Relaxed structures from a DFT study of a vacancy of Se in free-standing monolayer 1T-PtSe2

They can include metastable forms and reference structures, such as a clean host or a free molecule. Learned potentials proposed many of the starting structures, and made any amorphous part.

A slab (Pt25Se49, charge -2, net moment 2 μB), relaxed in HSE06:
74
Lattice="18.4601 0 0 -9.23 15.9869 0 0 0 19" pbc="T T F"
Se 3.859 4.36 8.118
Se 14.603 4.359 8.121
Se 9.23 13.664 8.119
Se 1.815 1.084 8.229
Se 5.539 1.081 8.222
Se 9.23 1.088 8.24
Se 12.922 1.081 8.223
Se 16.645 1.084 8.229
Se 0 4.228 8.229
Se -1.859 7.454 8.223
Se 1.859 7.454 8.222
Se -3.71 10.648 8.24
Se 3.71 10.648 8.24
Se 0 10.652 8.213
Se -5.55 13.848 8.222
Se 5.55 13.849 8.222
Se -1.851 13.859 8.212
Se 1.851 13.859 8.213
Se 7.409 4.275 8.261
Se 11.052 4.275 8.262
Se 5.56 7.477 8.261
Se 9.23 7.461 8.28
Se 12.9 7.477 8.262
Se 7.381 10.631 8.262
Se 11.079 10.631 8.262
Pt 0 0.028 9.483
Pt 3.676 0.01 9.505
Pt 7.379 0.003 9.523
Pt 11.082 0.003 9.524
Pt 14.785 0.01 9.505
Pt -1.822 3.184 9.483
Pt 1.823 3.184 9.482
Pt 5.533 3.203 9.531
Pt 12.928 3.203 9.532
Pt 0 6.376 9.505
Pt 3.694 6.388 9.531
Pt 14.767 6.388 9.532
Pt -1.845 9.587 9.524
Pt 1.845 9.587 9.523
Pt -3.697 12.794 9.524
Pt 0 12.79 9.512
Pt 3.697 12.794 9.524
Pt 7.391 12.793 9.531
Pt 11.069 12.793 9.531
Pt 9.23 3.195 9.575
Pt 7.383 6.395 9.576
Pt 11.077 6.395 9.576
Pt -5.536 9.594 9.575
Pt 5.535 9.594 9.575
Pt 9.23 9.594 9.576
Se 3.647 2.142 10.787
Se 14.813 2.141 10.789
Se -1.831 5.285 10.788
Se 1.832 5.286 10.787
Se 5.522 5.32 10.848
Se 12.938 5.32 10.849
Se 0 8.524 10.82
Se -1.841 11.727 10.819
Se 1.841 11.727 10.819
Se 9.23 11.743 10.849
Se -3.694 14.923 10.82
Se 0 14.916 10.819
Se 3.694 14.923 10.82
Se -7.415 14.956 10.787
Se 7.415 14.956 10.788
Se 7.364 2.109 10.859
Se 11.096 2.109 10.859
Se 9.23 5.322 10.881
Se -3.662 8.521 10.859
Se 3.662 8.521 10.859
Se 7.377 8.531 10.881
Se 11.083 8.531 10.882
Se -5.528 11.753 10.859
Se 5.528 11.753 10.859

A slab (Pt25Se49, charge -2), relaxed in HSE06:
74
Lattice="18.4601 0 0 -9.23 15.9869 0 0 0 19" pbc="T T F"
Se 9.23 13.32 7.996
Se 1.793 1.111 8.331
Se 5.527 1.092 8.332
Se 12.932 1.092 8.332
Se 16.666 1.111 8.331
Se 0 4.29 8.323
Se 3.748 4.317 8.308
Se 14.714 4.315 8.311
Se -1.859 7.472 8.339
Se 1.859 7.473 8.338
Se -3.713 10.65 8.339
Se 7.378 10.604 8.331
Se 11.082 10.603 8.331
Se 0 10.67 8.315
Se 3.713 10.65 8.339
Se -5.556 13.855 8.295
Se -1.852 13.875 8.31
Se 1.852 13.875 8.31
Se 5.556 13.855 8.296
Se 9.23 1.09 8.351
Se 7.396 4.26 8.391
Se 11.064 4.259 8.391
Se 9.23 7.422 8.385
Se 5.548 7.452 8.376
Se 12.912 7.452 8.377
Pt 3.649 0.008 9.592
Pt 7.37 0.01 9.63
Pt 11.09 0.01 9.63
Pt 14.81 0.008 9.592
Pt -0.001 0.124 9.64
Pt -1.8 3.233 9.579
Pt 1.8 3.233 9.578
Pt 0 6.414 9.627
Pt -1.847 9.607 9.632
Pt 1.847 9.607 9.632
Pt 9.23 9.575 9.648
Pt -3.706 12.804 9.609
Pt 0 12.806 9.611
Pt 3.706 12.804 9.609
Pt 7.398 12.756 9.567
Pt 11.062 12.756 9.567
Pt 5.497 3.198 9.662
Pt 9.23 3.189 9.697
Pt 12.963 3.198 9.663
Pt -3.678 6.395 9.663
Pt 3.679 6.395 9.661
Pt 7.377 6.383 9.695
Pt 11.083 6.383 9.695
Pt -5.535 9.588 9.672
Pt 5.535 9.588 9.672
Se -7.458 14.928 10.822
Se 7.457 14.928 10.823
Se 3.6 2.125 10.909
Se 14.86 2.125 10.911
Se -1.809 5.32 10.936
Se 1.809 5.32 10.935
Se 0 8.556 10.938
Se -1.847 11.747 10.916
Se 1.847 11.747 10.916
Se 9.23 11.728 10.892
Se -5.534 11.758 10.943
Se 5.533 11.759 10.944
Se -3.717 14.927 10.908
Se -0.001 14.927 10.922
Se 3.716 14.927 10.908
Se 7.355 2.117 10.966
Se 11.104 2.116 10.967
Se 5.508 5.323 10.98
Se 9.23 5.32 11.004
Se 12.952 5.323 10.981
Se -3.646 8.524 10.979
Se 3.646 8.524 10.978
Se 7.379 8.532 10.974
Se 11.081 8.532 10.974

A slab (Pt25Se49, charge -2), relaxed in HSE06:
74
Lattice="18.4601 0 0 -9.23 15.9869 0 0 0 19" pbc="T T F"
Se 4.103 4.501 8.022
Se 1.791 1.08 8.34
Se 5.532 1.077 8.296
Se 9.23 1.086 8.333
Se 12.916 1.075 8.333
Se 16.62 1.069 8.339
Se -0.015 4.209 8.34
Se 7.426 4.276 8.328
Se 14.645 4.323 8.264
Se -1.866 7.451 8.318
Se 1.852 7.451 8.296
Se 5.57 7.491 8.328
Se -3.712 10.647 8.335
Se -0.009 10.649 8.304
Se 3.71 10.648 8.332
Se 9.22 13.719 8.264
Se -5.557 13.843 8.318
Se 5.543 13.846 8.332
Se -1.859 13.852 8.303
Se 1.843 13.854 8.309
Se 11.064 4.273 8.36
Se 9.246 7.47 8.362
Se 12.907 7.472 8.361
Se 7.386 10.643 8.359
Se 11.079 10.639 8.361
Pt 3.673 0.018 9.591
Pt 7.371 0.003 9.606
Pt 14.767 -0.001 9.624
Pt 1.763 3.15 9.622
Pt 5.552 3.217 9.572
Pt 12.92 3.197 9.643
Pt 16.603 3.182 9.586
Pt 0.006 6.369 9.592
Pt 3.716 6.397 9.573
Pt 7.389 6.398 9.639
Pt 14.767 6.382 9.636
Pt -1.847 9.583 9.619
Pt 1.842 9.58 9.606
Pt -3.701 12.793 9.619
Pt -0.007 12.786 9.605
Pt 3.687 12.787 9.624
Pt 7.382 12.788 9.643
Pt 11.064 12.795 9.636
Pt 1.841 15.984 9.624
Pt 9.211 15.985 9.586
Pt 9.233 3.195 9.664
Pt 11.078 6.395 9.67
Pt -5.536 9.594 9.67
Pt 5.537 9.596 9.664
Pt 9.231 9.594 9.67
Se 3.653 2.177 10.827
Se 1.866 5.273 10.827
Se 7.36 2.108 10.941
Se 14.792 2.126 10.918
Se -1.824 5.287 10.893
Se 5.527 5.323 10.892
Se 0.004 8.518 10.906
Se 3.66 8.517 10.941
Se -1.846 11.724 10.914
Se 1.833 11.718 10.911
Se -3.698 14.93 10.906
Se -0.012 14.913 10.911
Se 3.677 14.912 10.93
Se 7.391 14.944 10.918
Se -7.41 14.961 10.893
Se 11.099 2.098 10.969
Se 9.223 5.323 10.961
Se 12.931 5.319 10.958
Se -3.669 8.518 10.951
Se 7.375 8.524 10.961
Se 11.08 8.529 10.978
Se -5.534 11.748 10.951
Se 9.225 11.736 10.958
Se 5.52 11.76 10.969

A slab (Pt25Se49, charge -2), relaxed in HSE06:
74
Lattice="18.4601 0 0 -9.23 15.9869 0 0 0 19" pbc="T T F"
Se 4.154 4.531 7.996
Se 1.78 1.089 8.332
Se 5.529 1.08 8.296
Se 9.226 1.088 8.34
Se 12.905 1.071 8.338
Se 16.592 1.053 8.324
Se -0.013 4.198 8.329
Se 7.433 4.285 8.332
Se 14.698 4.283 8.311
Se -1.865 7.44 8.331
Se 1.854 7.447 8.295
Se 5.581 7.493 8.331
Se -0.015 10.644 8.311
Se 3.709 10.645 8.341
Se 1.835 13.85 8.316
Se 5.534 13.839 8.34
Se 9.211 13.777 8.31
Se -5.567 13.851 8.334
Se -1.867 13.851 8.312
Se 11.077 4.276 8.376
Se 9.261 7.479 8.385
Se 12.918 7.472 8.39
Se -3.714 10.647 8.352
Se 11.084 10.649 8.392
Se 7.396 10.653 8.378
Pt 3.663 0.032 9.593
Pt 7.364 0.005 9.61
Pt 18.405 0.022 9.58
Pt 1.738 3.138 9.637
Pt 16.605 3.142 9.577
Pt 5.558 3.226 9.567
Pt 0.013 6.355 9.591
Pt 3.726 6.4 9.566
Pt 7.397 6.403 9.649
Pt -1.849 9.576 9.63
Pt 1.84 9.574 9.61
Pt -3.709 12.797 9.631
Pt -0.015 12.782 9.612
Pt 3.68 12.782 9.633
Pt 1.833 15.981 9.632
Pt 5.521 15.978 9.628
Pt 9.234 3.196 9.672
Pt 12.929 3.186 9.661
Pt -3.674 6.36 9.662
Pt 11.089 6.394 9.695
Pt -5.532 9.595 9.697
Pt 5.539 9.597 9.673
Pt 9.236 9.603 9.696
Pt 7.376 12.801 9.664
Pt 11.054 12.823 9.664
Se 3.648 2.192 10.822
Se 1.875 5.263 10.822
Se 7.355 2.111 10.944
Se 14.794 2.105 10.935
Se -1.795 5.255 10.91
Se 5.531 5.326 10.892
Se 0.006 8.503 10.908
Se 3.658 8.513 10.944
Se -1.851 11.721 10.923
Se 1.826 11.712 10.917
Se -3.71 14.94 10.91
Se -0.021 14.911 10.917
Se 3.666 14.907 10.939
Se -7.425 15.003 10.911
Se 7.373 14.957 10.936
Se 11.101 2.095 10.978
Se 9.226 5.322 10.974
Se 12.941 5.306 10.98
Se -3.665 8.509 10.966
Se 7.375 8.527 10.975
Se 11.083 8.53 11.004
Se -5.54 11.755 10.968
Se 5.516 11.764 10.98
Se 9.219 11.752 10.982

A slab (Pt25Se49, charge +2), relaxed in rev-vdW-DF2:
74
Lattice="18.5935 0 0 -9.2967 16.1024 0 0 0 19" pbc="T T F"
Se 1.858 1.076 8.161
Se 5.577 1.068 8.169
Se 9.296 1.066 8.187
Se 13.016 1.068 8.169
Se 16.734 1.076 8.162
Se -0.002 4.293 8.164
Se 3.716 4.292 8.198
Se 7.434 4.288 8.169
Se 11.159 4.288 8.169
Se 14.875 4.294 8.199
Se -1.854 7.517 8.169
Se 1.853 7.516 8.168
Se 5.572 7.514 8.167
Se 9.297 7.514 8.158
Se 13.021 7.515 8.168
Se -3.714 10.739 8.186
Se 0 10.737 8.197
Se 3.713 10.738 8.185
Se 7.435 10.74 8.167
Se 11.158 10.741 8.168
Se -5.575 13.96 8.168
Se -1.858 13.954 8.197
Se 1.858 13.954 8.197
Se 5.574 13.959 8.168
Se 9.296 13.96 8.197
Pt -0.001 0.007 9.431
Pt -1.858 3.219 9.434
Pt 1.854 3.219 9.433
Pt 3.717 0.001 9.493
Pt 7.433 0.001 9.512
Pt 11.159 0.001 9.512
Pt 14.875 0 9.493
Pt 5.568 3.228 9.492
Pt 9.296 3.216 9.504
Pt 13.024 3.228 9.492
Pt -0.001 6.441 9.494
Pt 3.722 6.429 9.49
Pt 7.436 6.44 9.488
Pt 11.157 6.44 9.489
Pt 14.872 6.43 9.492
Pt -5.576 9.664 9.503
Pt -1.86 9.659 9.512
Pt 1.86 9.658 9.511
Pt 5.576 9.663 9.502
Pt 9.297 9.663 9.488
Pt -3.723 12.884 9.511
Pt 0 12.882 9.523
Pt 3.722 12.883 9.511
Pt 7.449 12.886 9.49
Pt 11.143 12.886 9.49
Se 3.665 2.153 10.802
Se 7.42 2.161 10.819
Se 11.172 2.161 10.819
Se 14.927 2.152 10.803
Se -1.839 5.32 10.803
Se 1.838 5.32 10.802
Se 5.585 5.372 10.836
Se 9.297 5.375 10.817
Se 13.008 5.371 10.837
Se -3.724 8.568 10.819
Se 0 8.577 10.837
Se 3.724 8.566 10.817
Se 7.444 8.584 10.817
Se 11.149 8.584 10.817
Se -5.601 11.817 10.818
Se -1.869 11.805 10.842
Se 1.868 11.804 10.842
Se 5.6 11.815 10.817
Se 9.296 11.8 10.836
Se -3.73 15.035 10.837
Se -0.001 15.038 10.843
Se 3.729 15.034 10.837
Se -7.471 15.073 10.801
Se 7.469 15.072 10.801

A slab (Pt64Se127, charge +2), relaxed in r2SCAN+rVV10:
191
Lattice="29.4756 0 0 -14.7378 25.5266 0 0 0 19" pbc="T T F"
Se 1.83 1.069 8.154
Se 5.517 1.06 8.167
Se 9.204 1.058 8.178
Se 12.893 1.057 8.18
Se 16.583 1.057 8.181
Se 20.272 1.058 8.18
Se 23.958 1.06 8.17
Se 27.643 1.07 8.158
Se -0.002 4.242 8.155
Se 3.664 4.243 8.196
Se 7.351 4.248 8.167
Se 11.041 4.245 8.169
Se 14.738 4.245 8.169
Se 18.434 4.245 8.171
Se 22.124 4.247 8.169
Se 25.81 4.243 8.199
Se -1.835 7.439 8.168
Se 1.834 7.439 8.167
Se 5.512 7.434 8.167
Se 9.199 7.438 8.161
Se 12.891 7.438 8.159
Se 16.585 7.438 8.16
Se 20.277 7.438 8.162
Se 23.963 7.434 8.168
Se -3.676 10.633 8.178
Se 0 10.633 8.184
Se 3.676 10.633 8.178
Se 7.355 10.631 8.169
Se 11.045 10.635 8.159
Se 14.738 10.636 8.157
Se 18.431 10.635 8.16
Se 22.12 10.63 8.17
Se -5.52 13.828 8.18
Se -1.84 13.826 8.191
Se 1.84 13.826 8.191
Se 5.52 13.828 8.18
Se 9.203 13.832 8.169
Se 12.892 13.835 8.16
Se 16.584 13.835 8.16
Se 20.273 13.832 8.169
Se -7.364 17.023 8.18
Se -3.684 17.018 8.194
Se 0 17.017 8.2
Se 3.684 17.018 8.195
Se 7.364 17.023 8.18
Se 11.051 17.033 8.17
Se 14.738 17.032 8.162
Se 18.424 17.033 8.169
Se -9.21 20.218 8.178
Se -5.526 20.211 8.191
Se -1.843 20.209 8.2
Se 1.843 20.209 8.2
Se 5.526 20.211 8.193
Se 9.209 20.218 8.18
Se 12.898 20.228 8.169
Se 16.577 20.227 8.168
Se -11.056 23.409 8.167
Se -7.371 23.401 8.184
Se -3.686 23.398 8.191
Se 0 23.399 8.195
Se 3.687 23.398 8.193
Se 7.371 23.401 8.187
Se 11.055 23.41 8.17
Se 14.737 23.422 8.198
Pt 0 0.016 9.457
Pt 3.675 0.005 9.492
Pt 7.361 0.002 9.503
Pt 11.05 0.002 9.509
Pt 14.738 0.003 9.511
Pt 18.426 0.002 9.51
Pt 22.114 0.002 9.506
Pt 25.799 0.005 9.496
Pt -1.829 3.183 9.457
Pt 1.828 3.183 9.454
Pt 5.505 3.196 9.494
Pt 9.2 3.188 9.498
Pt 12.892 3.191 9.497
Pt 16.583 3.191 9.498
Pt 20.275 3.188 9.501
Pt 23.97 3.196 9.498
Pt 0 6.372 9.493
Pt 3.678 6.361 9.494
Pt 7.359 6.376 9.491
Pt 11.047 6.379 9.487
Pt 14.738 6.379 9.486
Pt 18.428 6.379 9.488
Pt 22.116 6.376 9.493
Pt 25.797 6.361 9.496
Pt -5.518 9.565 9.5
Pt -1.841 9.565 9.504
Pt 1.84 9.565 9.503
Pt 5.518 9.564 9.498
Pt 9.205 9.569 9.487
Pt 12.894 9.571 9.48
Pt 16.582 9.571 9.481
Pt 20.27 9.569 9.488
Pt -7.367 12.76 9.497
Pt -3.684 12.759 9.509
Pt 0 12.759 9.515
Pt 3.684 12.759 9.509
Pt 7.367 12.76 9.497
Pt 11.051 12.765 9.486
Pt 14.738 12.766 9.48
Pt 18.424 12.765 9.486
Pt -9.213 15.957 9.497
Pt -5.529 15.953 9.51
Pt -1.843 15.952 9.519
Pt 1.843 15.952 9.519
Pt 5.529 15.953 9.511
Pt 9.213 15.957 9.497
Pt 12.896 15.961 9.488
Pt 16.579 15.961 9.488
Pt -7.372 19.147 9.509
Pt -3.687 19.145 9.519
Pt 0 19.145 9.522
Pt 3.687 19.145 9.52
Pt 7.372 19.147 9.51
Pt -11.056 19.156 9.499
Pt 11.056 19.156 9.5
Pt 14.738 19.156 9.492
Pt -9.217 22.341 9.503
Pt -5.531 22.338 9.514
Pt -1.844 22.338 9.519
Pt 1.843 22.338 9.52
Pt 5.53 22.338 9.517
Pt 9.217 22.341 9.506
Pt 12.91 22.352 9.497
Pt 16.565 22.352 9.496
Se 3.624 2.128 10.813
Se 7.342 2.137 10.819
Se 11.042 2.138 10.822
Se 14.737 2.139 10.825
Se 18.433 2.138 10.824
Se 22.133 2.137 10.822
Se 25.851 2.128 10.817
Se -1.812 5.266 10.815
Se 1.812 5.265 10.813
Se 5.521 5.315 10.837
Se 9.202 5.321 10.818
Se 12.892 5.325 10.814
Se 16.583 5.325 10.814
Se 20.273 5.321 10.82
Se 23.955 5.315 10.84
Se -3.68 8.482 10.82
Se 0 8.491 10.83
Se 3.68 8.481 10.819
Se 7.367 8.5 10.818
Se 11.052 8.508 10.808
Se 14.738 8.51 10.804
Se 18.423 8.508 10.809
Se 22.108 8.5 10.819
Se -5.53 11.685 10.822
Se -1.844 11.685 10.834
Se 1.844 11.685 10.834
Se 5.53 11.685 10.822
Se 9.215 11.693 10.813
Se 12.896 11.699 10.804
Se 16.579 11.699 10.804
Se 20.26 11.694 10.814
Se -7.379 14.885 10.824
Se -3.691 14.883 10.839
Se 0 14.883 10.843
Se 3.691 14.883 10.839
Se 7.379 14.884 10.825
Se 11.061 14.89 10.814
Se 14.738 14.892 10.809
Se 18.415 14.89 10.814
Se -9.226 18.086 10.822
Se -5.537 18.08 10.839
Se -1.846 18.079 10.846
Se 1.845 18.079 10.846
Se 5.536 18.08 10.84
Se 9.226 18.085 10.823
Se 12.903 18.087 10.819
Se 16.573 18.087 10.819
Se -11.075 21.29 10.819
Se -7.383 21.278 10.834
Se -3.691 21.276 10.843
Se 0 21.276 10.846
Se 3.691 21.276 10.845
Se 7.382 21.277 10.836
Se 11.075 21.29 10.822
Se 14.738 21.279 10.839
Se -12.926 24.515 10.814
Se -9.227 24.472 10.83
Se -5.539 24.472 10.834
Se -1.846 24.472 10.839
Se 1.845 24.472 10.84
Se 5.538 24.472 10.837
Se 9.226 24.472 10.834
Se 12.926 24.515 10.817

A slab (Pt25Se49, charge +1, net moment 1 μB), relaxed in rev-vdW-DF2:
74
Lattice="18.5935 0 0 -9.2967 16.1024 0 0 0 19" pbc="T T F"
Se 1.851 1.076 8.148
Se -0.002 4.285 8.148
Se 5.576 1.073 8.176
Se 9.297 1.074 8.196
Se 13.018 1.072 8.178
Se 16.741 1.078 8.151
Se 3.713 4.29 8.194
Se 7.436 4.292 8.198
Se 11.158 4.292 8.198
Se 14.88 4.291 8.194
Se -1.858 7.513 8.176
Se 1.858 7.512 8.176
Se 5.576 7.514 8.198
Se 9.297 7.515 8.202
Se 13.018 7.514 8.197
Se -3.719 10.735 8.195
Se 0 10.735 8.198
Se 3.719 10.735 8.196
Se 7.437 10.738 8.198
Se 11.157 10.738 8.198
Se -5.579 13.958 8.176
Se -1.859 13.955 8.198
Se 1.859 13.955 8.199
Se 5.578 13.959 8.178
Se 9.296 13.962 8.194
Pt 0 0.034 9.443
Pt -1.832 3.205 9.441
Pt 1.83 3.203 9.439
Pt 3.709 0.005 9.49
Pt 7.432 0.003 9.516
Pt 11.161 0.002 9.516
Pt 14.883 0.005 9.493
Pt 5.555 3.223 9.507
Pt 9.297 3.217 9.528
Pt 13.038 3.223 9.507
Pt 0 6.431 9.49
Pt 3.71 6.42 9.507
Pt 7.434 6.439 9.526
Pt 11.161 6.439 9.525
Pt 14.884 6.42 9.506
Pt -5.575 9.664 9.527
Pt -1.859 9.656 9.515
Pt 1.859 9.656 9.516
Pt 5.575 9.663 9.528
Pt 9.297 9.667 9.526
Pt -3.724 12.885 9.516
Pt 0 12.882 9.523
Pt 3.723 12.885 9.517
Pt 7.451 12.901 9.508
Pt 11.142 12.901 9.506
Se 3.652 2.146 10.813
Se 14.94 2.147 10.815
Se 7.416 2.155 10.833
Se 11.178 2.155 10.833
Se -1.827 5.312 10.814
Se 1.826 5.31 10.813
Se -3.715 8.566 10.832
Se 0 8.571 10.835
Se 3.715 8.565 10.833
Se 11.155 8.587 10.85
Se -5.596 11.824 10.832
Se -1.866 11.805 10.843
Se 1.865 11.804 10.844
Se 5.596 11.823 10.834
Se -3.734 15.038 10.835
Se 0 15.036 10.843
Se 3.732 15.037 10.837
Se -7.469 15.086 10.814
Se 7.47 15.086 10.817
Se 5.57 5.363 10.852
Se 9.297 5.369 10.85
Se 13.024 5.363 10.851
Se 7.44 8.587 10.851
Se 9.297 11.819 10.852

A slab (Pt64Se127, charge +1, net moment 1 μB), relaxed in r2SCAN+rVV10:
191
Lattice="29.4756 0 0 -14.7378 25.5266 0 0 0 19" pbc="T T F"
Se 1.83 1.069 8.144
Se 27.644 1.07 8.146
Se -0.002 4.241 8.143
Se 5.52 1.063 8.173
Se 9.206 1.062 8.195
Se 12.894 1.061 8.2
Se 16.582 1.061 8.2
Se 20.269 1.062 8.193
Se 23.956 1.062 8.175
Se 3.665 4.243 8.194
Se 7.352 4.249 8.193
Se 11.044 4.249 8.198
Se 14.738 4.249 8.198
Se 18.432 4.249 8.198
Se 22.123 4.249 8.193
Se 25.81 4.244 8.194
Se -1.838 7.44 8.173
Se 1.838 7.439 8.173
Se 5.514 7.434 8.193
Se 9.2 7.439 8.195
Se 12.891 7.441 8.195
Se 16.584 7.441 8.195
Se 20.276 7.439 8.195
Se 23.962 7.434 8.192
Se -3.681 10.633 8.193
Se 0 10.633 8.193
Se 3.681 10.633 8.193
Se 7.359 10.63 8.198
Se 11.047 10.635 8.195
Se 14.738 10.636 8.193
Se 18.428 10.635 8.195
Se 22.116 10.63 8.198
Se -5.523 13.827 8.2
Se -1.841 13.826 8.203
Se 1.841 13.826 8.203
Se 5.523 13.827 8.2
Se 9.207 13.83 8.198
Se 12.894 13.833 8.195
Se 16.582 13.833 8.195
Se 20.269 13.83 8.198
Se -7.367 17.021 8.2
Se -3.684 17.018 8.206
Se 0 17.017 8.208
Se 3.684 17.018 8.206
Se 7.367 17.021 8.2
Se 11.053 17.029 8.198
Se 14.738 17.031 8.196
Se 18.422 17.029 8.198
Se -9.212 20.214 8.194
Se -5.527 20.21 8.203
Se -1.842 20.209 8.208
Se 1.842 20.209 8.208
Se 5.527 20.21 8.203
Se 9.212 20.214 8.195
Se 12.899 20.226 8.193
Se 16.576 20.226 8.193
Se -11.057 23.406 8.173
Se -7.371 23.401 8.193
Se -3.686 23.399 8.203
Se 0 23.398 8.206
Se 3.686 23.399 8.203
Se 7.372 23.401 8.194
Se 11.056 23.406 8.176
Se 14.737 23.422 8.194
Pt 1.806 3.17 9.448
Pt 0 0.041 9.452
Pt 3.671 0.007 9.488
Pt 7.359 0.003 9.513
Pt 11.049 0.001 9.524
Pt 14.738 0.001 9.527
Pt 18.427 0.001 9.524
Pt 22.117 0.003 9.513
Pt 25.803 0.007 9.491
Pt -1.809 3.171 9.45
Pt 5.496 3.191 9.506
Pt 9.198 3.189 9.52
Pt 12.892 3.19 9.522
Pt 16.584 3.19 9.522
Pt 20.277 3.187 9.523
Pt 23.98 3.19 9.507
Pt -3.669 6.355 9.505
Pt -0.001 6.367 9.488
Pt 3.669 6.355 9.506
Pt 7.357 6.375 9.52
Pt 11.047 6.379 9.52
Pt 14.738 6.38 9.519
Pt 18.428 6.379 9.52
Pt 22.119 6.375 9.52
Pt -5.519 9.562 9.52
Pt -1.84 9.562 9.513
Pt 1.84 9.562 9.513
Pt 5.519 9.562 9.52
Pt 9.206 9.569 9.52
Pt 12.894 9.571 9.517
Pt 16.582 9.571 9.517
Pt 20.27 9.569 9.52
Pt -7.367 12.76 9.522
Pt -3.683 12.759 9.524
Pt 0 12.758 9.524
Pt 3.683 12.759 9.524
Pt 7.367 12.76 9.522
Pt 11.052 12.764 9.519
Pt 14.738 12.765 9.517
Pt 18.423 12.764 9.519
Pt -9.213 15.957 9.522
Pt -5.528 15.954 9.527
Pt -1.842 15.952 9.531
Pt 1.842 15.952 9.531
Pt 5.528 15.954 9.527
Pt 9.213 15.957 9.522
Pt 12.896 15.961 9.52
Pt 16.579 15.961 9.52
Pt -7.372 19.148 9.524
Pt -3.686 19.146 9.531
Pt 0 19.145 9.533
Pt 3.686 19.146 9.531
Pt 7.372 19.148 9.524
Pt -11.057 19.158 9.522
Pt 11.057 19.158 9.523
Pt 14.738 19.159 9.52
Pt -9.219 22.343 9.513
Pt -5.531 22.339 9.525
Pt -1.844 22.337 9.531
Pt 1.844 22.337 9.531
Pt 5.532 22.339 9.524
Pt 9.219 22.343 9.514
Pt -12.911 22.363 9.506
Pt 12.911 22.363 9.507
Se 3.612 2.124 10.817
Se 7.337 2.133 10.833
Se 11.042 2.132 10.844
Se 14.738 2.133 10.847
Se 18.433 2.132 10.844
Se 22.138 2.133 10.834
Se 25.862 2.124 10.82
Se -1.804 5.259 10.818
Se 1.803 5.257 10.817
Se 9.2 5.317 10.845
Se 12.892 5.321 10.844
Se 16.583 5.321 10.844
Se 20.275 5.318 10.846
Se 23.966 5.308 10.849
Se -3.674 8.479 10.833
Se 0 8.485 10.833
Se 3.674 8.478 10.833
Se 7.363 8.5 10.845
Se 11.051 8.507 10.843
Se 14.738 8.509 10.841
Se 18.425 8.507 10.843
Se 22.112 8.5 10.846
Se -5.526 11.687 10.844
Se -1.841 11.685 10.846
Se 1.843 11.684 10.845
Se 5.526 11.687 10.844
Se 9.212 11.696 10.844
Se 12.896 11.699 10.841
Se 16.58 11.699 10.841
Se 20.264 11.696 10.844
Se -7.374 14.888 10.847
Se 7.373 14.888 10.847
Se 11.057 14.892 10.844
Se 14.738 14.893 10.843
Se 18.418 14.892 10.844
Se -9.221 18.088 10.844
Se 9.221 18.088 10.844
Se 12.901 18.091 10.846
Se 16.576 18.091 10.845
Se -11.075 21.297 10.833
Se -7.383 21.279 10.845
Se 7.381 21.28 10.846
Se 11.074 21.296 10.834
Se -12.928 24.527 10.819
Se -9.232 24.475 10.833
Se -5.54 24.472 10.845
Se 5.54 24.469 10.846
Se 9.231 24.474 10.835
Se 12.928 24.526 10.821
Se 5.51 5.308 10.85
Se -3.687 14.884 10.852
Se 0 14.883 10.854
Se 3.687 14.884 10.852
Se -5.533 18.082 10.852
Se -1.845 18.08 10.857
Se 1.844 18.08 10.857
Se 5.533 18.082 10.852
Se -3.691 21.276 10.854
Se 0 21.275 10.857
Se 3.691 21.276 10.854
Se 14.738 21.292 10.85
Se -1.846 24.468 10.852
Se 1.846 24.468 10.852

A slab (Pt25Se49), relaxed in rev-vdW-DF2:
74
Lattice="18.5935 0 0 -9.2967 16.1024 0 0 0 19" pbc="T T F"
Se 1.845 1.081 8.125
Se 16.746 1.081 8.125
Se 0 4.278 8.124
Se 5.576 1.08 8.174
Se 9.296 1.083 8.198
Se 13.018 1.079 8.174
Se 3.719 4.294 8.178
Se 7.44 4.296 8.219
Se 11.153 4.296 8.218
Se 14.875 4.293 8.177
Se -1.863 7.509 8.173
Se 1.863 7.509 8.173
Se 5.582 7.516 8.219
Se 9.297 7.514 8.237
Se 13.012 7.516 8.218
Se -3.727 10.731 8.198
Se 0 10.733 8.188
Se 3.727 10.73 8.198
Se 7.438 10.731 8.218
Se 11.155 10.732 8.218
Se -5.585 13.956 8.173
Se -1.862 13.957 8.188
Se 1.861 13.957 8.188
Se 5.584 13.955 8.174
Se 9.296 13.956 8.177
Pt 0 0.063 9.427
Pt -1.805 3.189 9.426
Pt 1.805 3.19 9.426
Pt 3.702 0.01 9.475
Pt 7.43 0.004 9.51
Pt 11.163 0.003 9.51
Pt 14.891 0.009 9.476
Pt 5.544 3.218 9.514
Pt 9.297 3.217 9.545
Pt 13.05 3.218 9.514
Pt -3.699 6.412 9.513
Pt 0 6.422 9.474
Pt 3.7 6.413 9.514
Pt -5.575 9.663 9.544
Pt -1.859 9.654 9.509
Pt 1.859 9.654 9.51
Pt 5.575 9.663 9.544
Pt -7.453 12.914 9.513
Pt -3.726 12.886 9.51
Pt 0 12.882 9.511
Pt 3.725 12.886 9.51
Pt 7.452 12.913 9.513
Pt 7.431 6.437 9.553
Pt 11.164 6.437 9.553
Pt 9.297 9.67 9.553
Se 3.637 2.141 10.808
Se 7.412 2.146 10.841
Se 11.182 2.146 10.841
Se 14.957 2.141 10.808
Se -1.813 5.3 10.807
Se 1.813 5.3 10.807
Se -3.705 8.566 10.84
Se 0 8.566 10.823
Se 3.705 8.566 10.841
Se -5.591 11.831 10.84
Se -1.863 11.806 10.833
Se 1.863 11.806 10.834
Se 5.59 11.831 10.841
Se -3.738 15.04 10.823
Se 0 15.033 10.834
Se 3.737 15.039 10.824
Se -7.473 15.103 10.808
Se 7.473 15.102 10.808
Se 5.554 5.354 10.858
Se 9.297 5.363 10.876
Se 13.04 5.353 10.857
Se 7.434 8.59 10.876
Se 11.16 8.59 10.875
Se 9.297 11.836 10.857
